Relaxed crystal structures

MnTiF6 (R-3), relaxed in r2SCAN+U:
{"group": "R-3", "cell": {"a": 5.277, "c": 13.875}, "sites": [["Mn", "3a", 0, 0, 0], ["Ti", "3b", 0, 0, 0.5], ["F", "18f", 0.021, 0.4062, 0.2449]]}

MnF4 (I41md), relaxed in r2SCAN+U:
{"group": "I4_1md", "cell": {"a": 6.323, "c": 5.707}, "sites": [["Mn", "4a", 0, 0, 0], ["F", "8b", 0, 0.2004, 0.7998], ["F", "8b", 0, 0.206, 0.2543]]}

MnTiF8 (C2/m), relaxed in r2SCAN+U:
{"group": "C2/m", "cell": {"a": 9.692, "b": 5.422, "c": 4.728, "beta": 90.31}, "sites": [["Mn", "2a", 0, 0, 0], ["Ti", "2d", 0, 0.5, 0.5], ["F", "4i", 0.1552, 0, 0.1865], ["F", "4i", 0.3387, 0, 0.6731], ["F", "8j", 0.0665, 0.2435, 0.7593]]}

MnTiF8 (Imm2), relaxed in r2SCAN+U:
{"group": "Imm2", "cell": {"a": 6.351, "b": 6.547, "c": 5.803}, "sites": [["Mn", "2a", 0, 0, 0], ["Ti", "2b", 0, 0.5, 0.2281], ["F", "4d", 0, 0.1942, 0.8009], ["F", "4d", 0, 0.2032, 0.2395], ["F", "4c", 0.2916, 0, -0.0007], ["F", "4c", 0.2902, 0, 0.5365]]}

MnF4 (P-421m), relaxed in r2SCAN+U:
{"group": "P-42_1m", "cell": {"a": 4.551, "c": 5.681}, "sites": [["Mn", "2c", 0, 0.5, 0.1311], ["F", "4e", 0.2877, 0.7877, 0.1125], ["F", "4e", 0.307, 0.807, 0.6634]]}

MnF4 (C2), relaxed in r2SCAN+U:
{"group": "C2", "cell": {"a": 9.145, "b": 4.849, "c": 5.373, "beta": 108.14}, "sites": [["Mn", "4c", 0.8734, 0, 0.1908], ["F", "2a", 0, 0.1503, 0], ["F", "2b", 0, 0.1703, 0.5], ["F", "4c", 0.9867, 0.7129, 0.2501], ["F", "4c", 0.7562, 0.3452, 0.1109], ["F", "4c", 0.7533, 0.8918, 0.3594]]}

MnF4 (I-42m), relaxed in r2SCAN+U:
{"group": "I-42m", "cell": {"a": 4.546, "c": 12.437}, "sites": [["Mn", "4e", 0, 0, 0.31], ["F", "8i", 0.288, 0.288, 0.3015], ["F", "8i", 0.1936, 0.8064, 0.4036]]}
